Relaxed crystal structures

CsInF4 (P4/mbm), relaxed in r2SCAN:
{"group": "P4/mbm", "cell": {"a": 5.726, "c": 6.809}, "sites": [["In", "2a", 0, 0, 0], ["Cs", "2c", 0, 0.5, 0.5], ["F", "4e", 0, 0, 0.2975], ["F", "4g", 0.1792, 0.6792, 0]]}

LuInF6 (R-3), relaxed in r2SCAN:
{"group": "R-3", "cell": {"a": 5.793, "c": 14.607}, "sites": [["In", "3a", 0, 0, 0], ["Lu", "3b", 0, 0, 0.5], ["F", "18f", 0.2333, 0.3277, 0.0821]]}

Lu3In3SiF22 (Fm-3m), relaxed in r2SCAN:
{"group": "Fm-3m", "cell": {"a": 15.587}, "sites": [["Lu", "24e", 0.1743, 0, 0], ["In", "24d", 0, 0.25, 0.25], ["Si", "8c", 0.25, 0.25, 0.25], ["F", "32f", 0.0814, 0.0814, 0.0814], ["F", "96j", 0, 0.1202, 0.2458], ["F", "48g", 0.1413, 0.25, 0.25]]}

Lu3In3GeF22 (R-3), relaxed in r2SCAN:
{"group": "R-3", "cell": {"a": 10.813, "c": 26.802}, "sites": [["Lu", "18f", 0.7649, 0.8813, 0.0585], ["In", "9d", 0.5, 0, 0.5], ["In", "9e", 0.5, 0, 0], ["Ge", "6c", 0, 0, 0.25], ["F", "6c", 0, 0, 0.0816], ["F", "18f", 0.2203, 0.1141, 0.0269], ["F", "18f", 0.9778, 0.854, 0.2114], ["F", "18f", 0.0221, 0.1459, 0.2889], ["F", "18f", 0.7653, 0.7847, 0.1296], ["F", "18f", 0.9886, 0.7251, 0.1146], ["F", "18f", 0.5732, 0.8845, 0.036], ["F", "18f", 0.6577, 0.0537, 0.9494]]}

InHfF7 (Cmcm), relaxed in r2SCAN:
{"group": "Cmcm", "cell": {"a": 6.603, "b": 10.582, "c": 8.282}, "sites": [["In", "4c", 0, 0.1973, 0.25], ["Hf", "4c", 0, 0.8041, 0.25], ["F", "4c", 0, 0.9971, 0.25], ["F", "8f", 0, 0.1959, 0.5056], ["F", "8g", 0.1984, 0.3571, 0.25], ["F", "8g", 0.314, 0.1474, 0.25]]}

Lu3In3SiF22 (R-3), relaxed in r2SCAN:
{"group": "R-3", "cell": {"a": 10.913, "c": 26.836}, "sites": [["Lu", "18f", 0.7663, 0.8826, 0.0583], ["In", "9d", 0.5, 0, 0.5], ["In", "9e", 0.5, 0, 0], ["Si", "6c", 0, 0, 0.25], ["F", "6c", 0, 0, 0.0817], ["F", "18f", 0.2189, 0.1119, 0.0271], ["F", "18f", 0.9589, 0.8574, 0.2136], ["F", "18f", 0.041, 0.1426, 0.2866], ["F", "18f", 0.7606, 0.7746, 0.1271], ["F", "18f", 0.9944, 0.7362, 0.1173], ["F", "18f", 0.5808, 0.8963, 0.0379], ["F", "18f", 0.665, 0.0654, 0.9526]]}

LuIn2F9 (C2/c), relaxed in r2SCAN:
{"group": "C2/c", "cell": {"a": 8.095, "b": 13.898, "c": 8.195, "beta": 90.25}, "sites": [["Lu", "4c", 0.25, 0.25, 0], ["In", "4d", 0.25, 0.25, 0.5], ["In", "4b", 0, 0.5, 0], ["F", "8f", 0.181, 0.3972, 0.032], ["F", "8f", 0.8231, 0.3929, 0.0329], ["F", "8f", 0.9953, 0.2179, 0.9528], ["F", "8f", 0.2107, 0.2258, 0.2542], ["F", "4e", 0, 0.5295, 0.25]]}
